Relaxed structures: P-3m1 SnS2(0001) on Cmc21 Ag2GeS3(100)

4 cells of SnS2(0001) on 1 of Ag2GeS3(100), with [1-100] along [001]; the film is strained by +1.3% and −4.5% in the plane and +1.4% along its normal. The learned potential PET-MAD placed the film on the substrate, for up to three pairs of terminations. DFT then relaxed up to 6 Å on each side of the interface, with the rest of the substrate held and the rest of the film rigid, and the same atoms of each slab alone.

The interface (16 Ag, 8 Ge, 56 S and 16 Sn atoms), relaxed in r2SCAN+rVV10:
96
Lattice="6.4303 0 0 0 6.995 0 0 0 60.48" pbc="T T F"
S 0.734 2.043 7.624
S 3.943 4.957 7.619
Ag 3.017 2.766 8.272
Ag 6.223 4.227 8.268
Ge 0.211 1.108 9.505
Ge 3.424 5.888 9.503
S 4.315 0.989 9.577
S 1.099 6.005 9.57
S 0.745 2.107 11.372
Ag 3.218 2.52 11.353
Ag 0.007 4.477 11.355
S 3.961 4.892 11.37
S 3.93 1.36 13.54
S 0.715 5.635 13.54
Ag 6.422 1.037 13.584
Ag 3.207 5.958 13.584
Ge 3.397 2.377 15.386
S 1.06 2.51 15.386
S 4.275 4.485 15.386
Ge 0.181 4.618 15.386
Ag 6.422 1.037 17.188
S 3.93 1.36 17.232
S 0.715 5.635 17.232
Ag 3.207 5.958 17.188
S 0.715 2.138 19.395
Ag 3.207 2.46 19.439
Ag 6.422 4.535 19.439
S 3.93 4.857 19.395
S 4.275 0.988 21.241
Ge 0.181 1.121 21.241
Ge 3.397 5.875 21.241
S 1.06 6.007 21.241
Ag 3.207 2.46 23.043
Ag 6.422 4.535 23.043
S 0.715 2.138 23.087
S 3.93 4.857 23.087
S 0.787 5.616 25.23
Ag 0.073 1.02 25.329
S 4.008 1.437 25.267
Ag 3.27 6.053 25.258
S 1.097 2.487 27.146
Ge 3.429 2.472 27.096
Ge 0.271 4.601 27.088
S 4.355 4.562 27.064
Ag 3.192 6.338 28.441
Ag 6.113 0.61 28.583
S 3.947 1.623 29.025
S 0.886 5.536 28.953
S 5.516 1.254 31.905
S 2.269 3.023 31.894
S 5.48 4.752 31.9
S 2.286 6.514 31.898
Sn 3.354 1.269 33.378
Sn 0.149 3.013 33.388
Sn 3.362 4.76 33.385
Sn 0.14 6.504 33.391
S 1.228 1.263 34.873
S 4.436 3.006 34.87
S 1.221 4.765 34.874
S 4.434 6.513 34.871
S 5.541 1.266 37.92
S 2.326 3.014 37.92
S 5.541 4.763 37.92
S 2.326 6.512 37.92
Sn 3.398 1.267 39.407
Sn 0.183 3.016 39.407
Sn 3.398 4.764 39.407
Sn 0.183 6.513 39.407
S 1.254 1.267 40.892
S 4.47 3.016 40.892
S 1.254 4.764 40.892
S 4.47 6.513 40.892
S 5.541 1.266 43.933
S 2.326 3.014 43.933
S 5.541 4.763 43.933
S 2.326 6.512 43.933
Sn 3.398 1.267 45.42
Sn 0.183 3.016 45.42
Sn 3.398 4.764 45.42
Sn 0.183 6.513 45.42
S 1.254 1.267 46.905
S 4.47 3.016 46.905
S 1.254 4.764 46.905
S 4.47 6.513 46.905
S 5.606 1.278 49.936
S 2.391 3.027 49.936
S 5.606 4.776 49.936
S 2.391 6.524 49.936
Sn 3.469 1.279 51.421
Sn 0.254 3.028 51.421
Sn 3.469 4.777 51.421
Sn 0.254 6.526 51.421
S 1.327 1.279 52.907
S 4.542 3.028 52.907
S 1.327 4.777 52.907
S 4.542 6.525 52.907

The strained slab of P-3m1 SnS2(0001) alone (32 S and 16 Sn atoms), relaxed in r2SCAN+rVV10:
48
Lattice="6.4303 0 0 0 6.995 0 0 0 34.56" pbc="T T F"
S 5.487 1.273 6.79
S 2.273 3.022 6.789
S 5.487 4.771 6.789
S 2.271 6.518 6.788
Sn 3.349 1.275 8.273
Sn 0.134 3.023 8.274
Sn 3.348 4.773 8.273
Sn 0.134 6.52 8.274
S 1.209 1.274 9.759
S 4.425 3.023 9.758
S 1.208 4.77 9.759
S 4.422 6.522 9.759
S 5.553 1.272 12.785
S 2.337 3.021 12.785
S 5.553 4.77 12.785
S 2.337 6.518 12.785
Sn 3.41 1.274 14.272
Sn 0.195 3.022 14.272
Sn 3.41 4.771 14.272
Sn 0.195 6.52 14.272
S 1.266 1.273 15.757
S 4.481 3.022 15.757
S 1.266 4.771 15.757
S 4.481 6.52 15.757
S 5.553 1.272 18.798
S 2.337 3.021 18.798
S 5.553 4.77 18.798
S 2.337 6.518 18.798
Sn 3.41 1.274 20.284
Sn 0.195 3.022 20.284
Sn 3.41 4.771 20.284
Sn 0.195 6.52 20.284
S 1.266 1.273 21.77
S 4.481 3.022 21.77
S 1.266 4.771 21.77
S 4.481 6.52 21.77
S 5.618 1.284 24.8
S 2.403 3.033 24.8
S 5.618 4.782 24.8
S 2.403 6.531 24.8
Sn 3.481 1.286 26.285
Sn 0.266 3.035 26.285
Sn 3.481 4.783 26.285
Sn 0.266 6.532 26.285
S 1.338 1.286 27.771
S 4.553 3.034 27.771
S 1.338 4.783 27.771
S 4.553 6.532 27.771
